Relaxed structures from a DFT study of cleavage through a sheet of interstitial H in the (111) plane of Ge (Fd-3m); 7.16 H per nm² or 1 per primitive cell of the plane, neutral cell, cut between atomic planes 2.46 Å apart

They can include metastable forms, forms that only their symmetry keeps from distorting, and reference structures, such as a clean host or a free molecule. Many lattices were held, and may come from another functional. Learned potentials proposed many of the starting structures, and made any amorphous part.

A slab (10 Ge and 1 H atoms, net moment 1 μB), relaxed in r2SCAN with the first 2 atoms held:
11
Lattice="4.017 0 0 2.0085 3.4789 0 0 0 26.4" pbc="T T F"
Ge 6.023 3.478 12.81
Ge 2.006 1.159 13.63
Ge 1.993 1.151 6.272
Ge 4.001 2.311 7.045
Ge 4.01 2.316 9.537
Ge 6.019 3.476 10.347
Ge 2.01 1.161 16.085
Ge 4.018 2.321 16.9
Ge 4.02 2.321 19.347
Ge 0.003 0.002 20.124
H 0.001 0.001 21.667

A periodic cell of the crystal with a sheet of the guest (10 Ge and 1 H atoms), relaxed in r2SCAN with its height free:
11
Lattice="4.017 0 0 2.0085 3.4789 0 -2.0085 -1.1596 16.7339" pbc="T T T"
H 3.066 2.715 0.018
Ge 2.438 1.517 1.192
Ge 4.479 2.61 2.205
Ge 4.344 2.336 4.663
Ge 0.305 -0.002 5.501
Ge 0.095 -0.141 7.963
Ge 2.079 0.998 8.793
Ge 1.873 0.864 11.254
Ge 3.859 2.006 12.092
Ge 3.694 1.711 14.544
Ge -0.297 -0.668 15.541

A periodic cell of the crystal with a sheet of the guest (10 Ge and 1 H atoms), relaxed in r2SCAN with its height free:
11
Lattice="4.017 0 0 2.0085 3.4789 0 -2.0085 -1.1596 16.869" pbc="T T T"
Ge 2.216 1.055 1.368
Ge 4.233 2.21 2.23
Ge 4.235 2.208 4.699
Ge 0.226 -0.115 5.534
Ge 0.28 -0.147 7.994
Ge 2.295 1.009 8.825
Ge 2.36 0.972 11.288
Ge 0.351 2.131 12.131
Ge 4.033 2.325 14.549
Ge -0.574 0.347 15.862
H 2.206 1.06 16.517

A periodic cell of the crystal with a sheet of the guest (10 Ge and 1 H atoms), relaxed in r2SCAN with its height free:
11
Lattice="4.017 0 0 2.0085 3.4789 0 -2.0085 -1.1596 17.5139" pbc="T T T"
Ge 2.03 1.17 1.778
Ge 4.039 2.33 2.56
Ge 4.039 2.33 5.026
Ge 0.022 0.011 5.851
Ge 0.022 0.011 8.33
Ge 2.03 1.17 9.157
Ge 2.03 1.17 11.635
Ge 4.039 2.33 12.459
Ge 4.039 2.33 14.925
Ge 0.022 0.011 15.706
H 0.022 0.011 17.49
